Relaxed structures: CuHg2InTe4

In CuHg2InTe4, every In atom was replaced by Al, Sc, Ga or Tl. Each began in the structure of CuHg2InTe4, and the atoms and the lattice relaxed within its symmetry.

CuHg2InTe4 (Cm), relaxed in LDA (VASP):
{"group": "Cm", "cell": {"a": 16.487, "b": 4.434, "c": 7.669, "beta": 117.66}, "sites": [["Cu", "2a", 0.0008, 0, 0.0023], ["Hg", "2a", 0.2411, 0.5, 0.0629], ["Hg", "2a", 0.2448, 0, 0.6052], ["In", "2a", 0.4961, 0, 0.5205], ["Te", "2a", 0.0529, 0.5, 0.924], ["Te", "2a", 0.0544, 0, 0.3759], ["Te", "2a", 0.3058, 0, 0.3165], ["Te", "2a", 0.3267, 0.5, 0.8313]]}

CuHg2InTe4 (Cm), relaxed in r2SCAN+SOC (our DFT code):
{"group": "Cm", "cell": {"a": 16.78, "b": 4.508, "c": 7.8, "beta": 117.69}, "sites": [["Cu", "2a", 0.0006, 0, 0.0017], ["Hg", "2a", 0.2406, 0.5, 0.0615], ["Hg", "2a", 0.2454, 0, 0.6076], ["In", "2a", 0.4955, 0, 0.5192], ["Te", "2a", 0.0535, 0.5, 0.9209], ["Te", "2a", 0.055, 0, 0.3792], ["Te", "2a", 0.3062, 0, 0.3174], ["Te", "2a", 0.3258, 0.5, 0.8315]]}

CuHg2InTe4 (Cm), relaxed in mBEEF (VASP):
{"group": "Cm", "cell": {"a": 16.714, "b": 4.5, "c": 7.779, "beta": 117.66}, "sites": [["Cu", "2a", 0.498, 0.5, 0.0043], ["Hg", "2a", 0.2389, 0.5, 0.0613], ["Hg", "2a", 0.2489, 0, 0.6048], ["In", "2a", 0.497, 0, 0.5202], ["Te", "2a", 0.0521, 0.5, 0.9216], ["Te", "2a", 0.0571, 0, 0.3814], ["Te", "2a", 0.3069, 0, 0.3145], ["Te", "2a", 0.3237, 0.5, 0.8309]]}

CuHg2InTe4 (Cm), relaxed in HSE06 (our DFT code):
{"group": "Cm", "cell": {"a": 16.767, "b": 4.531, "c": 7.819, "beta": 117.71}, "sites": [["Cu", "2a", 0.0008, 0, 0.002], ["Hg", "2a", 0.2416, 0.5, 0.4194], ["Hg", "2a", 0.2456, 0, 0.8834], ["In", "2a", 0.4958, 0, 0.4718], ["Te", "2a", 0.0542, 0.5, 0.1904], ["Te", "2a", 0.0542, 0, 0.7261], ["Te", "2a", 0.3069, 0, 0.2952], ["Te", "2a", 0.3236, 0.5, 0.8182]]}

CuHg2AlTe4 (Cm), relaxed in PBEsol (our DFT code):
{"group": "Cm", "cell": {"a": 16.372, "b": 4.397, "c": 7.588, "beta": 117.06}, "sites": [["Al", "2a", 0.4946, 0, 0.4703], ["Cu", "2a", 0.0024, 0, 0.0061], ["Hg", "2a", 0.2371, 0, 0.8704], ["Hg", "2a", 0.2451, 0.5, 0.423], ["Te", "2a", 0.0465, 0, 0.712], ["Te", "2a", 0.0548, 0.5, 0.2005], ["Te", "2a", 0.3145, 0, 0.2968], ["Te", "2a", 0.3275, 0.5, 0.8274]]}

CuHg2AlTe4 (Cm), relaxed in HSE06 (our DFT code):
{"group": "Cm", "cell": {"a": 16.5, "b": 4.436, "c": 7.704, "beta": 117.11}, "sites": [["Al", "2a", 0.0049, 0.5, 0.5296], ["Cu", "2a", 0.4986, 0.5, 0.9908], ["Hg", "2a", 0.2541, 0, 0.5782], ["Hg", "2a", 0.2622, 0.5, 0.1285], ["Te", "2a", 0.1755, 0, 0.178], ["Te", "2a", 0.184, 0.5, 0.7025], ["Te", "2a", 0.4443, 0, 0.7918], ["Te", "2a", 0.4536, 0.5, 0.2942]]}

CuHg2AlTe4 (Cm), relaxed in HISS (our DFT code):
{"group": "Cm", "cell": {"a": 16.421, "b": 4.415, "c": 7.672, "beta": 117.16}, "sites": [["Al", "2a", 0.4956, 0, 0.4709], ["Cu", "2a", 0.0008, 0, 0.0068], ["Hg", "2a", 0.239, 0, 0.8758], ["Hg", "2a", 0.245, 0.5, 0.4204], ["Te", "2a", 0.0473, 0, 0.7055], ["Te", "2a", 0.0555, 0.5, 0.208], ["Te", "2a", 0.316, 0, 0.299], ["Te", "2a", 0.3234, 0.5, 0.82]]}

CuHg2ScTe4 (Cm), relaxed in PBEsol (our DFT code):
{"group": "Cm", "cell": {"a": 16.33, "b": 4.496, "c": 7.793, "beta": 117.84}, "sites": [["Cu", "2a", 0.4973, 0.5, 0.997], ["Hg", "2a", 0.2391, 0.5, 0.4124], ["Hg", "2a", 0.2443, 0, 0.893], ["Sc", "2a", 0.007, 0.5, 0.4826], ["Te", "2a", 0.0489, 0.5, 0.1746], ["Te", "2a", 0.0492, 0, 0.7277], ["Te", "2a", 0.3155, 0, 0.305], ["Te", "2a", 0.3213, 0.5, 0.8141]]}

CuHg2ScTe4 (Cm), relaxed in HSE06 (our DFT code):
{"group": "Cm", "cell": {"a": 16.61, "b": 4.564, "c": 7.846, "beta": 117.52}, "sites": [["Cu", "2a", 0.4981, 0.5, 0.9969], ["Hg", "2a", 0.2381, 0.5, 0.4137], ["Hg", "2a", 0.2482, 0, 0.8937], ["Sc", "2a", 0.0014, 0.5, 0.4797], ["Te", "2a", 0.0505, 0.5, 0.1837], ["Te", "2a", 0.0533, 0, 0.7228], ["Te", "2a", 0.312, 0, 0.303], ["Te", "2a", 0.3211, 0.5, 0.813]]}

CuHg2ScTe4 (Cm), relaxed in HISS (our DFT code):
{"group": "Cm", "cell": {"a": 16.56, "b": 4.546, "c": 7.816, "beta": 117.54}, "sites": [["Cu", "2a", 0.4976, 0.5, 0.9968], ["Hg", "2a", 0.2384, 0.5, 0.4128], ["Hg", "2a", 0.2487, 0, 0.8944], ["Sc", "2a", 0.0013, 0.5, 0.48], ["Te", "2a", 0.0511, 0.5, 0.1849], ["Te", "2a", 0.0543, 0, 0.7242], ["Te", "2a", 0.311, 0, 0.3019], ["Te", "2a", 0.3202, 0.5, 0.8115]]}

CuHg2GaTe4 (Cm), relaxed in PBEsol (our DFT code):
{"group": "Cm", "cell": {"a": 16.369, "b": 4.405, "c": 7.57, "beta": 117.1}, "sites": [["Cu", "2a", 0.0029, 0, 0.0064], ["Ga", "2a", 0.4952, 0, 0.471], ["Hg", "2a", 0.236, 0, 0.8694], ["Hg", "2a", 0.2459, 0.5, 0.4226], ["Te", "2a", 0.0462, 0, 0.7138], ["Te", "2a", 0.0552, 0.5, 0.1988], ["Te", "2a", 0.3139, 0, 0.2961], ["Te", "2a", 0.3272, 0.5, 0.8282]]}

CuHg2GaTe4 (Cm), relaxed in HSE06 (our DFT code):
{"group": "Cm", "cell": {"a": 16.482, "b": 4.448, "c": 7.681, "beta": 117.02}, "sites": [["Cu", "2a", 0.0025, 0, 0.0095], ["Ga", "2a", 0.4944, 0, 0.4696], ["Hg", "2a", 0.237, 0, 0.8679], ["Hg", "2a", 0.2465, 0.5, 0.4226], ["Te", "2a", 0.0465, 0, 0.7087], ["Te", "2a", 0.056, 0.5, 0.2076], ["Te", "2a", 0.315, 0, 0.297], ["Te", "2a", 0.3246, 0.5, 0.8236]]}

CuHg2GaTe4 (Cm), relaxed in HISS (our DFT code):
{"group": "Cm", "cell": {"a": 16.401, "b": 4.419, "c": 7.647, "beta": 117.09}, "sites": [["Cu", "2a", 0.4982, 0.5, 0.9927], ["Ga", "2a", 0.0052, 0.5, 0.5309], ["Hg", "2a", 0.2542, 0, 0.578], ["Hg", "2a", 0.2621, 0.5, 0.1276], ["Te", "2a", 0.1763, 0, 0.1779], ["Te", "2a", 0.1845, 0.5, 0.7012], ["Te", "2a", 0.444, 0, 0.7921], ["Te", "2a", 0.4529, 0.5, 0.2932]]}

CuHg2TlTe4 (Cm), relaxed in PBEsol (our DFT code):
{"group": "Cm", "cell": {"a": 16.678, "b": 4.502, "c": 7.8, "beta": 117.64}, "sites": [["Cu", "2a", 0.4991, 0.5, 0.0018], ["Hg", "2a", 0.2409, 0.5, 0.0645], ["Hg", "2a", 0.2459, 0, 0.6018], ["Te", "2a", 0.0528, 0.5, 0.933], ["Te", "2a", 0.0564, 0, 0.3702], ["Te", "2a", 0.3041, 0, 0.3125], ["Te", "2a", 0.3243, 0.5, 0.8298], ["Tl", "2a", 0.4991, 0, 0.5253]]}

CuHg2TlTe4 (Cm), relaxed in LDA (VASP):
{"group": "Cm", "cell": {"a": 16.529, "b": 4.461, "c": 7.722, "beta": 117.63}, "sites": [["Cu", "2a", 0.4986, 0.5, 0.0014], ["Hg", "2a", 0.2406, 0.5, 0.0648], ["Hg", "2a", 0.2458, 0, 0.6006], ["Te", "2a", 0.0526, 0.5, 0.9337], ["Te", "2a", 0.0561, 0, 0.3699], ["Te", "2a", 0.3048, 0, 0.3126], ["Te", "2a", 0.3243, 0.5, 0.8295], ["Tl", "2a", 0.4998, 0, 0.5263]]}

CuHg2TlTe4 (Cm), relaxed in r2SCAN+SOC (our DFT code):
{"group": "Cm", "cell": {"a": 16.822, "b": 4.533, "c": 7.849, "beta": 117.61}, "sites": [["Cu", "2a", 0.4999, 0.5, 0.0034], ["Hg", "2a", 0.2404, 0.5, 0.0622], ["Hg", "2a", 0.2461, 0, 0.6039], ["Te", "2a", 0.0534, 0.5, 0.9297], ["Te", "2a", 0.0568, 0, 0.3739], ["Te", "2a", 0.3041, 0, 0.3126], ["Te", "2a", 0.3242, 0.5, 0.8298], ["Tl", "2a", 0.4976, 0, 0.5233]]}

CuHg2TlTe4 (Cm), relaxed in mBEEF (VASP):
{"group": "Cm", "cell": {"a": 16.743, "b": 4.526, "c": 7.821, "beta": 117.56}, "sites": [["Cu", "2a", 0.0002, 0, 0.0008], ["Hg", "2a", 0.2405, 0.5, 0.0669], ["Hg", "2a", 0.2472, 0, 0.6071], ["Te", "2a", 0.0531, 0.5, 0.9263], ["Te", "2a", 0.0575, 0, 0.3723], ["Te", "2a", 0.3034, 0, 0.3138], ["Te", "2a", 0.3234, 0.5, 0.8319], ["Tl", "2a", 0.4972, 0, 0.5197]]}

CuHg2TlTe4 (Cm), relaxed in HSE06 (our DFT code):
{"group": "Cm", "cell": {"a": 16.858, "b": 4.549, "c": 7.868, "beta": 117.62}, "sites": [["Cu", "2a", 0, 0, 0.001], ["Hg", "2a", 0.2415, 0.5, 0.0648], ["Hg", "2a", 0.246, 0, 0.6057], ["Te", "2a", 0.0544, 0.5, 0.9246], ["Te", "2a", 0.0565, 0, 0.3772], ["Te", "2a", 0.3045, 0, 0.3148], ["Te", "2a", 0.3229, 0.5, 0.829], ["Tl", "2a", 0.4968, 0, 0.5217]]}

CuHg2TlTe4 (Cm), relaxed in HISS (our DFT code):
{"group": "Cm", "cell": {"a": 16.737, "b": 4.531, "c": 7.802, "beta": 117.65}, "sites": [["Cu", "2a", 0, 0, 0.0012], ["Hg", "2a", 0.2415, 0.5, 0.0641], ["Hg", "2a", 0.2464, 0, 0.6059], ["Te", "2a", 0.0547, 0.5, 0.9235], ["Te", "2a", 0.0562, 0, 0.3808], ["Te", "2a", 0.3051, 0, 0.3141], ["Te", "2a", 0.3221, 0.5, 0.827], ["Tl", "2a", 0.4965, 0, 0.5223]]}

CuHg2GaTe4 (Cm), held on the lattice of CuHg2InTe4, relaxed in r2SCAN (our DFT code):
{"group": "Cm", "cell": {"a": 16.811, "b": 4.514, "c": 7.81, "beta": 117.67}, "sites": [["Cu", "2a", 0.0013, 0, 0.9964], ["Ga", "2a", 0.4945, 0, 0.5183], ["Hg", "2a", 0.2393, 0, 0.6071], ["Hg", "2a", 0.2446, 0.5, 0.0685], ["Te", "2a", 0.0482, 0, 0.384], ["Te", "2a", 0.0537, 0.5, 0.9042], ["Te", "2a", 0.3153, 0, 0.3315], ["Te", "2a", 0.3258, 0.5, 0.8287]]}

CuHg2GaTe4 (Cm), held on the lattice of CuHg2InTe4, relaxed in PBEsol (our DFT code):
{"group": "Cm", "cell": {"a": 16.628, "b": 4.476, "c": 7.74, "beta": 117.68}, "sites": [["Cu", "2a", 0.0014, 0, 0.9993], ["Ga", "2a", 0.4958, 0, 0.5192], ["Hg", "2a", 0.2399, 0, 0.6032], ["Hg", "2a", 0.2444, 0.5, 0.07], ["Te", "2a", 0.0481, 0, 0.3804], ["Te", "2a", 0.0531, 0.5, 0.9082], ["Te", "2a", 0.3142, 0, 0.3296], ["Te", "2a", 0.3256, 0.5, 0.8288]]}

CuHg2GaTe4 (Cm), held on the lattice of CuHg2InTe4, relaxed in HSE06 (our DFT code):
{"group": "Cm", "cell": {"a": 16.766, "b": 4.531, "c": 7.818, "beta": 117.71}, "sites": [["Cu", "2a", 0.0008, 0, 0.0113], ["Ga", "2a", 0.495, 0, 0.47], ["Hg", "2a", 0.2392, 0, 0.8692], ["Hg", "2a", 0.2463, 0.5, 0.4201], ["Te", "2a", 0.0477, 0, 0.7079], ["Te", "2a", 0.0551, 0.5, 0.2088], ["Te", "2a", 0.3154, 0, 0.2986], ["Te", "2a", 0.323, 0.5, 0.8204]]}

CuHg2GaTe4 (Cm), held on the lattice of CuHg2InTe4, relaxed in HISS (our DFT code):
{"group": "Cm", "cell": {"a": 16.69, "b": 4.502, "c": 7.781, "beta": 117.71}, "sites": [["Cu", "2a", 0.0002, 0, 0.0107], ["Ga", "2a", 0.4952, 0, 0.4694], ["Hg", "2a", 0.2394, 0, 0.8716], ["Hg", "2a", 0.2464, 0.5, 0.4201], ["Te", "2a", 0.0479, 0, 0.7054], ["Te", "2a", 0.0557, 0.5, 0.2102], ["Te", "2a", 0.3158, 0, 0.2994], ["Te", "2a", 0.3221, 0.5, 0.8195]]}
